Relaxed structures from a DFT study of interstitial H in amorphous In-Zn oxide (In:Zn = 1:3)

They can include metastable forms and reference structures, such as a clean host or a free molecule. Learned potentials proposed many of the starting structures, and made any amorphous part.

A periodic cell (HIn18O81Zn54, charge +1), relaxed in r2SCAN:
154
Lattice="12.4634 0 0 0 12.4634 0 0 0 12.4634" pbc="T T T"
O 10.533 3.373 0.033
O 10.424 6.983 0.175
O 3.265 3.715 0.376
Zn 7.697 7.729 0.411
Zn 4.269 2.094 0.843
Zn 7.275 4.783 0.79
Zn 10.975 5.037 0.92
Zn 4.213 5.347 0.9
In 10.512 9.078 0.961
O 6.163 11.826 0.969
Zn 9.056 2.764 1.241
Zn 2.855 8.125 1.209
O 4.814 8.752 1.2
Zn 0.748 10.395 1.247
Zn 9.923 12.115 1.203
O 0.379 1.253 1.257
H 12.388 0.383 1.382
Zn 1.72 4.473 1.395
O 0.093 8.467 1.365
O 8.923 10.405 1.399
In 4.314 10.961 1.391
O 3.25 0.503 1.561
O 2.639 6.286 1.755
O 5.763 2.559 1.871
O 8.922 4.617 1.872
O 5.832 5.591 1.928
O 2.465 9.933 1.907
Zn 6.696 0.904 1.959
O 8.743 1.037 1.992
O 11.623 11.276 1.95
O 7.835 7.607 2.279
O 11.445 5.77 2.713
In 5.746 7.639 2.801
In 9.349 6.284 3.001
O 10.217 8.36 2.965
O 1.327 3.478 3.109
Zn 5.521 4.009 3.071
Zn 0.308 1.833 3.195
In 12.201 7.773 3.437
In 8.532 9.523 3.472
Zn 3.044 0.528 3.6
O 6.464 9.546 3.645
O 4.071 11.317 3.614
Zn 2.989 6.429 3.707
O 11.022 1.16 3.929
O 6.718 0.605 3.991
Zn 0.212 4.829 3.974
O 3.905 4.766 4.042
O 3.866 8.18 4.033
In 11.639 11.518 4.045
In 8.831 0.764 4.101
In 2.62 9.865 4.095
O 1.165 0.349 4.233
O 0.468 9.684 4.203
Zn 5.887 11.349 4.27
O 1.21 6.533 4.406
O 9.364 11.23 4.506
Zn 2.757 3.352 4.702
O 6.255 3.717 4.855
O 8.793 5.608 4.927
O 6.077 6.936 4.853
O 3.708 1.631 5.14
Zn 5.738 1.848 5.147
O 11.335 7.235 5.348
Zn 5.457 8.816 5.344
O 11.611 3.988 5.392
Zn 5.169 5.311 5.434
Zn 8.021 3.918 5.534
Zn 10.841 2.206 5.605
O 8.911 2.173 5.653
O 8.714 8.741 5.694
Zn 10.546 5.497 5.773
Zn 7.74 7.042 5.819
Zn 0.783 0.566 6.131
O 6.212 10.711 6.055
Zn 0.67 6.964 6.24
Zn 0.426 9.919 6.234
O 11.878 11.549 6.165
O 1.897 3.965 6.289
O 2.394 10.059 6.268
In 8.226 10.598 6.665
Zn 0.197 3.527 7.031
O 5.869 1.692 7.105
In 10.339 8.164 7.064
O 11.937 1.708 7.168
O 4.803 8.608 7.18
O 4.69 5.246 7.337
In 3.833 1.149 7.411
Zn 2.932 8.478 7.356
O 12.388 8.527 7.395
O 7.766 3.83 7.555
O 10.329 6.115 7.59
Zn 8.322 1.898 7.689
O 2.007 6.809 7.667
O 7.38 6.786 7.706
Zn 10.715 11.941 7.687
O 8.727 12.446 7.662
O 1.813 0.465 7.788
Zn 5.358 10.428 7.799
Zn 5.416 6.931 7.918
O 9.975 10.052 7.946
In 2.629 4.77 8.043
In 5.737 3.544 8.115
Zn 2.374 11.089 8.077
Zn 8.616 5.413 8.349
O 4.182 11.766 8.522
O 3.684 2.887 8.567
O 7.148 10.136 8.575
O 0.379 4.218 8.827
Zn 0.346 1.282 9.008
Zn 0.842 8.051 9.022
Zn 11.433 5.528 9.117
Zn 7.361 8.27 9.146
O 2.138 9.499 9.123
Zn 7.468 11.968 9.264
O 11.449 12.355 9.457
O 9.187 7.901 9.641
O 8.756 2.051 9.707
O 5.667 7.521 9.774
O 9.706 5.028 9.945
In 9.649 9.825 10.038
O 6.239 0.637 10.109
O 12.345 6.91 10.121
O 5.755 3.892 10.209
O 2.702 4.845 10.181
Zn 9.749 0.608 10.415
Zn 4.621 12.218 10.507
Zn 3.834 3.212 10.616
Zn 0.926 4.078 10.738
Zn 5.994 5.751 10.74
Zn 6.879 2.222 10.83
O 8.636 11.451 10.816
O 0.79 2.02 10.867
Zn 9.25 3.507 10.945
Zn 2.871 6.485 11.019
Zn 9.375 6.586 11.039
Zn 2.348 9.925 11.001
Zn 11.901 11.471 11.172
O 3.773 1.365 11.382
In 5.188 8.621 11.548
O 11.155 9.694 11.493
O 4.161 10.534 11.526
O 7.212 9.127 11.712
O 7.581 6.128 11.827
O 2.103 8.069 11.761
O 4.58 6.541 11.878
O 1.236 11.307 11.919
O 10.749 0.367 12.079
In 0.113 7.185 12.13
Zn 11.757 2.018 12.152
O 7.75 3.145 12.232
In 1.988 0.795 12.289
O 0.444 5.055 12.437
Zn 7.525 10.905 12.444

A periodic cell (HIn18O81Zn54, charge +1), relaxed in HSE06:
154
Lattice="12.4634 0 0 0 12.4634 0 0 0 12.4634" pbc="T T T"
O 10.544 3.372 0.022
O 10.436 6.972 0.171
O 3.274 3.723 0.39
Zn 7.654 7.715 0.418
Zn 7.289 4.772 0.804
Zn 4.253 2.095 0.857
Zn 10.978 5.035 0.922
Zn 4.22 5.357 0.919
In 10.503 9.037 0.944
O 6.164 11.805 1
Zn 9.066 2.757 1.224
Zn 2.868 8.123 1.199
O 4.821 8.744 1.21
Zn 9.943 12.107 1.218
O 0.391 1.244 1.251
Zn 0.746 10.387 1.25
H 12.408 0.372 1.398
Zn 1.728 4.479 1.394
O 0.078 8.464 1.357
O 8.954 10.385 1.381
In 4.313 10.957 1.39
O 3.247 0.49 1.554
O 2.64 6.29 1.756
O 5.752 2.541 1.888
O 8.935 4.61 1.881
O 5.839 5.593 1.943
O 2.472 9.929 1.901
Zn 6.705 0.897 1.977
O 8.756 1.037 2.006
O 11.665 11.334 1.959
O 7.84 7.594 2.282
O 11.432 5.777 2.719
In 5.763 7.646 2.812
In 9.344 6.277 3
O 10.212 8.35 2.952
O 1.316 3.492 3.117
Zn 5.526 4.005 3.077
Zn 0.317 1.834 3.185
In 12.192 7.778 3.428
In 8.554 9.534 3.459
Zn 3.049 0.509 3.614
O 6.498 9.543 3.634
O 4.074 11.302 3.612
Zn 2.984 6.428 3.702
O 11.031 1.179 3.94
O 6.74 0.596 4.012
Zn 0.198 4.838 3.98
O 3.874 8.181 4.026
In 11.647 11.541 4.039
In 8.847 0.761 4.104
O 3.907 4.77 4.051
In 2.627 9.852 4.078
O 1.168 0.361 4.236
O 0.478 9.688 4.173
Zn 5.903 11.336 4.253
O 1.202 6.551 4.39
O 9.408 11.237 4.44
Zn 2.757 3.362 4.717
O 6.255 3.716 4.862
O 8.79 5.613 4.923
O 6.081 6.949 4.858
O 3.713 1.632 5.151
Zn 5.747 1.844 5.158
O 11.337 7.243 5.33
Zn 5.446 8.814 5.344
O 11.607 4.016 5.417
Zn 5.175 5.316 5.431
Zn 8.019 3.913 5.537
Zn 10.843 2.232 5.604
O 8.914 2.166 5.653
O 8.725 8.764 5.692
Zn 10.533 5.52 5.779
Zn 7.747 7.056 5.82
O 6.212 10.688 6.042
Zn 0.772 0.571 6.135
Zn 0.681 6.969 6.225
Zn 0.441 9.931 6.195
O 2.4 10.063 6.247
O 11.873 11.549 6.154
O 1.898 3.979 6.305
In 8.194 10.567 6.705
Zn 0.198 3.541 7.048
In 10.361 8.188 7.012
O 5.864 1.705 7.12
O 11.944 1.724 7.166
O 4.785 8.608 7.18
O 4.693 5.253 7.34
In 3.83 1.167 7.407
Zn 2.919 8.493 7.366
O 12.397 8.541 7.358
O 7.761 3.837 7.556
O 10.319 6.168 7.588
Zn 8.317 1.887 7.686
O 2.004 6.814 7.667
O 7.379 6.811 7.708
Zn 10.703 11.909 7.682
O 8.717 12.416 7.651
O 1.821 0.473 7.778
Zn 5.34 10.428 7.782
Zn 5.421 6.943 7.918
In 2.635 4.785 8.041
O 9.963 10.021 7.959
In 5.735 3.559 8.104
Zn 2.389 11.099 8.055
Zn 8.613 5.431 8.339
O 3.688 2.9 8.548
O 4.186 11.788 8.506
O 7.118 10.131 8.575
O 0.358 4.254 8.832
Zn 0.34 1.259 9.003
Zn 0.824 8.068 9.001
Zn 11.417 5.565 9.121
O 2.121 9.518 9.115
Zn 7.342 8.277 9.18
Zn 7.468 11.944 9.283
O 11.446 12.332 9.449
O 8.759 2.033 9.701
O 9.142 7.909 9.714
O 5.643 7.517 9.785
O 9.695 5.027 9.936
In 9.683 9.804 10.046
O 12.325 6.954 10.124
O 6.257 0.602 10.161
O 5.757 3.888 10.192
O 2.699 4.836 10.169
Zn 9.744 0.577 10.405
Zn 4.613 12.221 10.504
Zn 3.836 3.202 10.594
Zn 0.923 4.068 10.726
Zn 5.984 5.75 10.748
Zn 6.887 2.224 10.812
O 8.651 11.412 10.808
O 0.786 2.009 10.867
Zn 9.259 3.495 10.933
Zn 2.872 6.464 11.031
Zn 2.338 9.919 10.999
Zn 9.357 6.56 11.058
Zn 11.898 11.479 11.188
O 3.753 1.364 11.378
O 11.162 9.696 11.504
O 4.152 10.519 11.526
In 5.166 8.618 11.554
O 7.168 9.118 11.735
O 7.566 6.114 11.841
O 2.098 8.058 11.756
O 4.574 6.544 11.887
O 1.238 11.312 11.917
O 10.737 0.369 12.076
In 0.116 7.182 12.124
Zn 11.761 2.003 12.165
O 7.758 3.139 12.227
In 1.988 0.786 12.289
O 0.45 5.068 12.43
Zn 7.524 10.887 12.453

A periodic cell (HIn18O81Zn54, charge -1), relaxed in r2SCAN:
154
Lattice="12.4634 0 0 0 12.4634 0 0 0 12.4634" pbc="T T T"
O 10.506 3.435 0.057
O 10.433 6.982 0.172
O 3.375 3.573 0.354
Zn 7.766 7.659 0.403
Zn 7.129 4.611 0.807
Zn 11.068 5.074 0.877
Zn 4.088 5.376 0.937
O 6.219 11.873 0.865
O 0.822 2.009 0.961
In 10.711 9.169 1.009
O 3.436 0.49 1.24
Zn 9.054 2.779 1.239
Zn 1.566 3.987 1.198
Zn 2.579 8.213 1.239
O 4.755 8.743 1.216
Zn 9.948 12.109 1.222
O 0.206 8.295 1.41
O 8.934 10.366 1.356
In 4.381 10.935 1.351
Zn 0.949 11.175 1.467
Zn 4.212 2.259 1.593
O 2.578 6.345 1.68
O 6.035 2.785 1.805
Zn 6.722 0.974 1.871
O 5.753 5.629 1.916
O 2.446 10.03 1.868
O 11.495 11.04 1.905
O 8.776 1.031 1.984
O 8.688 4.508 2.016
O 7.804 7.598 2.285
O 11.361 5.696 2.712
In 5.704 7.653 2.772
Zn 0.365 1.705 2.861
O 10.209 8.321 2.934
In 9.289 6.23 2.95
O 1.26 3.465 3.112
O 1.117 12.332 3.136
Zn 5.581 4.109 3.167
Zn 2.937 0.491 3.311
In 12.183 7.727 3.417
In 8.53 9.508 3.398
Zn 2.932 6.502 3.602
O 6.458 9.605 3.577
O 4.075 11.368 3.575
O 11.12 1.125 3.841
O 3.914 2.066 3.765
O 6.712 0.673 3.944
Zn 0.187 4.806 3.939
O 3.905 4.916 4.03
In 2.585 9.934 4.048
In 11.686 11.489 3.984
In 8.833 0.774 4.085
O 3.83 8.246 4.052
O 0.444 9.634 4.248
Zn 5.894 11.409 4.23
O 1.183 6.508 4.387
O 9.369 11.236 4.5
Zn 2.713 3.427 4.556
O 6.083 7.002 4.831
O 8.771 5.594 4.922
Zn 5.471 1.86 5.019
O 6.184 3.749 4.991
H 1.768 1.35 5.181
O 11.325 7.205 5.336
Zn 5.445 8.87 5.295
O 11.638 3.991 5.413
Zn 5.095 5.436 5.44
Zn 10.982 2.175 5.485
Zn 8.012 3.875 5.479
O 9.025 2.197 5.613
O 8.71 8.744 5.639
Zn 10.526 5.467 5.753
Zn 7.738 7.043 5.807
O 6.23 10.735 6.008
O 12.035 11.68 6.111
O 1.989 3.976 6.246
Zn 0.664 6.985 6.207
Zn 0.43 9.952 6.246
Zn 0.908 0.703 6.305
O 2.4 10.105 6.264
In 8.255 10.618 6.587
O 5.329 1.694 6.952
Zn 0.296 3.48 6.981
In 10.325 8.167 7
O 4.823 8.625 7.15
O 11.858 1.724 7.255
O 4.692 5.347 7.339
Zn 2.955 8.513 7.314
O 12.368 8.547 7.38
O 7.759 3.763 7.532
O 8.771 0.02 7.592
O 10.267 6.134 7.552
O 2.004 6.881 7.628
Zn 10.763 11.998 7.6
Zn 8.613 1.967 7.696
O 7.422 6.83 7.714
O 10.026 10.091 7.833
Zn 5.409 10.427 7.762
In 5.679 3.546 7.929
Zn 5.476 6.993 7.944
In 2.614 4.87 8.022
O 1.795 0.417 8.06
Zn 2.37 11.041 8.096
Zn 8.573 5.393 8.322
In 3.835 1.103 8.364
O 7.21 10.154 8.51
O 3.663 3.113 8.642
O 0.414 4.399 8.679
O 4.198 11.537 8.701
Zn 0.839 8.067 9.016
Zn 0.232 1.211 9.061
Zn 11.405 5.596 9.05
O 2.117 9.487 9.173
Zn 7.555 11.966 9.21
Zn 7.419 8.348 9.251
O 11.376 12.201 9.482
O 8.886 2.053 9.681
O 9.255 7.996 9.673
O 5.731 7.533 9.797
O 6.23 0.663 9.912
O 9.697 5.051 9.903
In 9.88 9.913 9.954
O 5.836 3.894 10.089
O 12.295 6.952 10.104
O 2.667 4.925 10.206
Zn 9.789 0.598 10.482
Zn 0.878 4.127 10.593
O 3.654 1.273 10.686
O 0.676 2.135 10.693
Zn 6.913 2.236 10.688
Zn 3.916 3.356 10.683
Zn 6.067 5.726 10.72
Zn 4.814 12.08 10.683
O 8.676 11.424 10.781
Zn 9.268 3.551 10.948
Zn 9.403 6.616 11.021
Zn 2.326 10.017 11.045
Zn 2.867 6.541 11.051
Zn 11.994 11.531 11.291
O 11.279 9.724 11.488
In 5.169 8.534 11.609
O 4.203 10.472 11.571
O 2.102 8.132 11.717
O 7.188 9.061 11.728
O 4.608 6.45 11.846
O 7.628 6.034 11.856
O 1.341 11.522 11.941
O 10.813 0.43 12.138
In 2.147 1.067 12.079
O 7.782 3.06 12.146
In 0.135 7.175 12.113
Zn 11.806 2.101 12.197
O 0.456 5.029 12.353
Zn 7.58 10.833 12.425

A periodic cell (HIn18O81Zn54, charge -1), relaxed in HSE06:
154
Lattice="12.4634 0 0 0 12.4634 0 0 0 12.4634" pbc="T T T"
O 10.517 3.406 0.029
O 10.419 6.992 0.172
O 3.386 3.588 0.362
Zn 7.784 7.654 0.419
Zn 7.167 4.637 0.81
Zn 10.98 5.067 0.89
Zn 4.106 5.389 0.948
O 6.222 11.855 0.91
O 0.844 1.996 0.959
In 10.721 9.178 1.015
O 3.446 0.481 1.224
Zn 9.053 2.769 1.212
Zn 1.563 3.983 1.184
Zn 2.603 8.214 1.216
O 4.771 8.742 1.222
Zn 9.964 12.116 1.236
In 4.385 10.926 1.347
O 0.186 8.289 1.405
O 8.953 10.37 1.366
Zn 0.96 11.172 1.471
Zn 4.216 2.255 1.576
O 2.591 6.355 1.677
O 6.039 2.769 1.821
Zn 6.734 0.962 1.908
O 8.803 4.568 1.923
O 5.775 5.632 1.927
O 2.459 10.025 1.865
O 11.505 11.04 1.92
O 8.79 1.041 2.011
O 7.815 7.596 2.302
O 11.354 5.723 2.717
In 5.723 7.66 2.78
Zn 0.385 1.706 2.871
O 10.211 8.337 2.939
In 9.299 6.253 2.971
O 1.248 3.478 3.105
O 1.13 12.332 3.136
Zn 5.566 4.101 3.165
Zn 2.96 0.475 3.3
In 12.182 7.736 3.409
In 8.545 9.522 3.396
Zn 2.928 6.5 3.597
O 6.486 9.595 3.579
O 4.083 11.348 3.57
O 3.912 2.061 3.772
O 11.127 1.119 3.851
Zn 0.174 4.82 3.928
O 6.729 0.659 3.973
O 3.904 4.917 4.03
O 3.839 8.248 4.042
In 2.598 9.922 4.037
In 11.705 11.5 3.982
In 8.844 0.759 4.102
O 0.464 9.638 4.229
Zn 5.907 11.391 4.226
O 1.179 6.524 4.377
O 9.374 11.233 4.497
Zn 2.701 3.43 4.55
O 6.082 7.005 4.834
O 8.767 5.586 4.915
Zn 5.472 1.864 5.024
O 6.186 3.749 4.985
H 1.706 1.381 5.14
O 11.33 7.218 5.326
Zn 5.435 8.86 5.301
O 11.63 4.012 5.412
Zn 5.097 5.429 5.438
Zn 10.982 2.193 5.48
Zn 8.004 3.865 5.494
O 9.027 2.189 5.611
O 8.721 8.747 5.658
Zn 10.521 5.49 5.751
Zn 7.739 7.046 5.806
O 6.237 10.713 6.005
O 12.025 11.669 6.107
Zn 0.677 6.988 6.198
Zn 0.447 9.954 6.219
Zn 0.891 0.707 6.301
O 1.992 3.981 6.257
O 2.408 10.106 6.253
In 8.246 10.6 6.607
O 5.314 1.713 6.965
Zn 0.287 3.509 6.98
In 10.346 8.182 6.977
O 11.868 1.749 7.245
O 4.808 8.622 7.158
O 4.686 5.337 7.339
Zn 2.942 8.526 7.343
O 12.377 8.553 7.359
O 7.745 3.752 7.538
O 10.26 6.166 7.547
O 2.002 6.879 7.635
Zn 10.761 11.954 7.615
O 8.768 12.46 7.585
Zn 8.614 1.952 7.698
O 7.401 6.816 7.708
Zn 5.403 10.424 7.753
In 5.668 3.552 7.938
Zn 5.457 6.987 7.945
O 10.015 10.064 7.869
O 1.803 0.428 8.039
In 2.607 4.87 8.024
Zn 2.382 11.053 8.079
Zn 8.575 5.392 8.31
In 3.819 1.12 8.354
O 7.199 10.151 8.509
O 3.657 3.118 8.643
O 0.4 4.419 8.681
O 4.202 11.561 8.681
Zn 0.236 1.225 9.048
Zn 0.82 8.076 9.012
Zn 11.394 5.622 9.054
Zn 7.402 8.328 9.211
O 2.102 9.503 9.165
Zn 7.556 11.958 9.218
O 11.393 12.22 9.474
O 8.884 2.03 9.681
O 9.214 7.985 9.7
O 5.716 7.537 9.8
O 6.241 0.646 9.945
O 9.689 5.043 9.893
In 9.841 9.878 9.983
O 5.829 3.896 10.084
O 12.277 6.977 10.12
O 2.66 4.929 10.199
Zn 9.797 0.573 10.479
Zn 0.873 4.129 10.592
O 3.636 1.271 10.681
O 0.688 2.134 10.691
Zn 6.912 2.242 10.685
Zn 3.905 3.358 10.679
Zn 6.057 5.734 10.723
Zn 4.791 12.078 10.662
O 8.676 11.41 10.781
Zn 9.281 3.53 10.933
Zn 9.393 6.595 11.023
Zn 2.327 10.001 11.048
Zn 2.868 6.534 11.064
Zn 11.987 11.524 11.279
O 11.245 9.737 11.495
In 5.189 8.534 11.619
O 4.208 10.455 11.567
O 2.075 8.119 11.714
O 7.184 9.06 11.766
O 7.615 6.045 11.854
O 4.606 6.467 11.851
O 1.336 11.519 11.937
O 10.815 0.423 12.14
In 2.145 1.049 12.074
O 7.781 3.072 12.143
In 0.118 7.147 12.13
Zn 11.827 2.083 12.199
O 0.433 5.027 12.357
Zn 7.582 10.828 12.451

A periodic cell (In18O81Zn54), relaxed in r2SCAN:
153
Lattice="12.4634 0 0 0 12.4634 0 0 0 12.4634" pbc="T T T"
O 10.512 3.363 0.004
O 10.416 6.985 0.147
O 3.351 3.558 0.38
Zn 7.748 7.598 0.4
Zn 7.148 4.595 0.781
O 6.162 11.901 0.826
Zn 10.932 5.03 0.871
Zn 4.078 5.351 0.935
In 10.54 9.114 0.943
O 0.778 1.88 1.044
Zn 9.058 2.742 1.2
Zn 1.528 3.905 1.175
Zn 2.814 8.188 1.189
O 4.808 8.748 1.206
Zn 0.759 10.479 1.197
Zn 10.005 12.135 1.233
O 3.348 0.45 1.343
O 0.112 8.47 1.336
O 8.927 10.433 1.397
In 4.363 10.937 1.37
Zn 4.171 2.232 1.61
O 2.565 6.361 1.656
O 6.003 2.773 1.788
Zn 6.706 0.974 1.86
O 8.839 4.575 1.854
O 5.773 5.618 1.885
O 2.456 9.988 1.896
O 8.752 1.022 1.972
O 11.572 11.128 1.964
O 7.809 7.601 2.28
O 11.38 5.783 2.656
In 5.722 7.63 2.785
O 10.189 8.354 2.926
Zn 0.326 1.736 2.959
In 9.297 6.253 2.961
O 1.246 3.493 3.102
Zn 5.568 4.104 3.14
Zn 2.942 0.459 3.374
In 12.164 7.789 3.401
In 8.515 9.525 3.43
Zn 2.908 6.506 3.58
O 6.449 9.594 3.591
O 4.063 11.336 3.594
O 11.042 1.127 3.811
O 3.899 2.071 3.788
O 6.679 0.654 3.931
Zn 0.165 4.858 3.872
O 3.913 4.943 3.998
O 3.857 8.215 4.027
In 11.648 11.505 4.027
In 8.794 0.767 4.077
In 2.607 9.882 4.081
O 1.179 0.331 4.188
O 0.459 9.671 4.206
Zn 5.884 11.392 4.263
O 1.162 6.551 4.366
Zn 2.722 3.473 4.504
O 9.326 11.237 4.524
O 6.086 6.975 4.832
O 8.773 5.569 4.899
Zn 5.47 1.868 5.014
O 6.183 3.747 4.953
O 11.296 7.244 5.324
Zn 5.446 8.837 5.312
O 11.64 4.012 5.351
Zn 5.094 5.408 5.439
Zn 10.939 2.2 5.459
Zn 7.992 3.87 5.491
O 8.996 2.188 5.612
Zn 10.534 5.487 5.733
O 8.697 8.726 5.668
Zn 7.742 7.019 5.794
O 6.198 10.695 6.037
Zn 0.884 0.544 6.129
O 11.92 11.557 6.14
O 2.04 3.806 6.249
Zn 0.629 6.974 6.201
Zn 0.403 9.885 6.228
O 2.376 10.025 6.256
In 8.232 10.601 6.602
O 5.363 1.681 6.943
Zn 0.283 3.499 6.921
O 11.984 1.695 7.086
In 10.301 8.149 7.057
O 4.799 8.57 7.157
O 4.654 5.284 7.331
Zn 2.93 8.441 7.344
O 12.348 8.508 7.402
O 7.731 3.745 7.528
O 10.282 6.096 7.549
O 1.968 6.796 7.612
Zn 10.723 11.926 7.64
O 8.728 12.46 7.595
Zn 8.549 1.936 7.673
O 7.383 6.75 7.685
O 1.856 0.411 7.842
Zn 5.387 10.358 7.796
Zn 5.426 6.923 7.939
O 9.967 10.06 7.9
In 5.663 3.518 7.968
In 2.594 4.783 8.026
Zn 2.36 11.013 8.044
Zn 8.585 5.349 8.313
In 3.901 1.041 8.352
O 7.196 10.124 8.546
O 3.654 3.033 8.685
O 0.405 4.321 8.671
O 4.167 11.475 8.724
Zn 0.321 1.24 8.95
Zn 0.807 8.011 9.03
Zn 11.421 5.555 9.06
Zn 7.396 8.249 9.117
O 2.111 9.43 9.11
Zn 7.484 11.995 9.189
O 11.413 12.315 9.427
O 9.225 7.916 9.607
O 8.82 2.023 9.658
O 6.126 0.697 9.841
O 5.725 7.502 9.782
O 9.705 5.007 9.892
In 9.638 9.865 10.001
O 5.793 3.87 10.116
O 2.653 4.884 10.213
O 12.312 6.89 10.151
Zn 9.785 0.604 10.456
Zn 0.871 4.074 10.608
O 0.701 2.07 10.691
Zn 6.881 2.22 10.684
Zn 3.862 3.272 10.72
Zn 6.026 5.697 10.725
Zn 4.792 12.069 10.721
O 3.586 1.195 10.769
O 8.585 11.487 10.78
Zn 9.26 3.501 10.921
Zn 2.868 6.511 11.035
Zn 9.395 6.574 10.994
Zn 2.369 9.945 10.962
Zn 11.946 11.498 11.165
O 11.113 9.758 11.47
In 5.237 8.539 11.582
O 4.204 10.436 11.576
O 2.099 8.1 11.732
O 7.615 6.012 11.821
O 7.259 9.066 11.758
O 4.598 6.472 11.859
O 1.28 11.35 11.881
O 10.806 0.387 12.099
In 2.066 0.901 12.136
O 7.769 3.034 12.137
Zn 11.822 2.037 12.189
In 0.162 7.108 12.175
O 0.415 4.971 12.375
Zn 7.564 10.864 12.46

A periodic cell (HIn18O81Zn54, charge +1), relaxed in r2SCAN:
154
Lattice="12.4634 0 0 0 12.4634 0 0 0 12.4634" pbc="T T T"
O 10.524 3.415 0.019
Zn 7.56 10.93 0.017
O 10.393 6.991 0.157
O 3.358 3.797 0.286
Zn 7.653 7.695 0.427
Zn 4.285 2.134 0.819
Zn 7.257 4.747 0.785
Zn 11.004 5.069 0.87
Zn 4.278 5.418 0.872
In 10.441 9.03 0.955
O 6.184 11.849 0.981
O 0.641 1.807 1.246
Zn 9.076 2.775 1.24
Zn 1.79 4.652 1.189
Zn 2.847 8.2 1.183
O 4.81 8.8 1.195
Zn 0.707 10.457 1.271
Zn 9.984 12.153 1.252
O 0.044 8.52 1.361
In 4.314 11.008 1.392
O 8.971 10.448 1.45
O 3.293 0.539 1.565
O 2.696 6.367 1.731
O 5.78 2.616 1.849
Zn 6.697 0.949 1.946
O 8.873 4.602 1.897
O 5.854 5.636 1.934
O 2.436 9.981 1.911
O 8.751 1.057 2.01
O 11.696 11.428 2.111
O 7.826 7.618 2.299
H 1.171 2.876 2.457
Zn 0.049 0.824 2.733
O 11.428 5.761 2.673
In 5.705 7.671 2.808
O 1.514 3.664 2.955
In 9.331 6.259 3.006
O 10.211 8.373 2.99
Zn 5.532 4.048 3.074
In 12.196 7.732 3.417
In 8.472 9.467 3.483
Zn 3.057 0.565 3.583
O 6.422 9.559 3.65
O 4.075 11.339 3.609
Zn 2.985 6.465 3.697
Zn 0.196 4.779 3.906
O 6.692 0.625 3.983
O 10.959 0.925 3.989
O 3.929 4.819 4.044
O 3.826 8.228 4.049
In 8.788 0.742 4.12
In 2.578 9.939 4.088
O 1.216 0.194 4.195
In 11.4 11.228 4.207
O 0.424 9.61 4.256
Zn 5.87 11.367 4.286
O 1.194 6.477 4.364
O 9.236 11.167 4.581
Zn 2.827 3.389 4.721
O 6.253 3.729 4.859
O 8.784 5.59 4.93
O 6.06 6.966 4.853
O 3.696 1.66 5.121
Zn 5.721 1.864 5.15
O 11.614 3.953 5.315
O 11.325 7.191 5.329
Zn 5.181 5.335 5.448
Zn 5.419 8.836 5.355
Zn 10.891 2.16 5.506
Zn 8.025 3.89 5.533
O 8.947 2.17 5.651
O 8.695 8.713 5.708
Zn 10.551 5.452 5.76
Zn 7.724 7.016 5.821
Zn 0.755 0.527 6.045
O 6.197 10.723 6.066
O 1.886 4.008 6.247
Zn 0.669 6.931 6.204
O 11.867 11.489 6.235
Zn 0.469 9.893 6.296
O 2.411 10.081 6.267
In 8.205 10.582 6.683
Zn 0.199 3.506 6.982
O 5.812 1.695 7.096
O 11.945 1.693 7.121
In 10.327 8.138 7.051
O 4.814 8.63 7.204
O 4.69 5.253 7.343
Zn 2.946 8.492 7.33
In 3.791 1.171 7.413
O 12.371 8.478 7.381
O 7.759 3.801 7.557
O 10.292 6.09 7.562
O 2.021 6.833 7.629
O 1.789 0.462 7.727
Zn 8.406 1.908 7.703
O 7.364 6.771 7.71
Zn 10.695 11.924 7.732
O 8.729 12.443 7.667
Zn 5.35 10.465 7.819
Zn 5.402 6.939 7.934
O 9.958 10.026 7.95
In 2.614 4.791 8.022
In 5.723 3.535 8.117
Zn 2.368 11.109 8.081
Zn 8.594 5.39 8.342
O 4.164 11.794 8.538
O 3.653 2.913 8.574
O 7.138 10.162 8.598
O 0.375 4.288 8.743
Zn 0.339 1.274 8.979
Zn 0.866 8.057 8.995
Zn 11.412 5.558 9.091
Zn 7.374 8.284 9.107
O 2.125 9.527 9.127
Zn 7.498 11.994 9.289
O 11.45 12.344 9.482
O 9.18 7.91 9.647
O 8.795 2.038 9.712
O 5.691 7.565 9.773
O 9.696 5.032 9.934
In 9.663 9.829 10.05
O 6.243 0.652 10.109
O 12.281 6.978 10.072
O 5.753 3.918 10.202
O 2.673 4.906 10.155
Zn 9.792 0.629 10.482
Zn 4.601 12.27 10.509
Zn 3.816 3.275 10.634
Zn 0.897 4.09 10.658
Zn 5.974 5.783 10.719
O 0.755 2.066 10.79
Zn 6.874 2.237 10.824
O 8.671 11.466 10.844
Zn 9.263 3.505 10.937
Zn 2.849 6.537 11.006
Zn 9.33 6.578 11.026
Zn 2.338 9.989 11.005
Zn 11.916 11.498 11.212
O 3.751 1.401 11.383
In 5.207 8.682 11.535
O 11.162 9.705 11.524
O 4.16 10.571 11.524
O 2.072 8.124 11.746
O 7.555 6.113 11.832
O 4.567 6.613 11.845
O 7.239 9.145 11.766
O 1.242 11.367 11.962
O 10.814 0.416 12.143
In 0.071 7.296 12.063
O 7.76 3.131 12.223
In 1.957 0.892 12.326
Zn 11.822 2.084 12.252
O 0.433 5.154 12.341
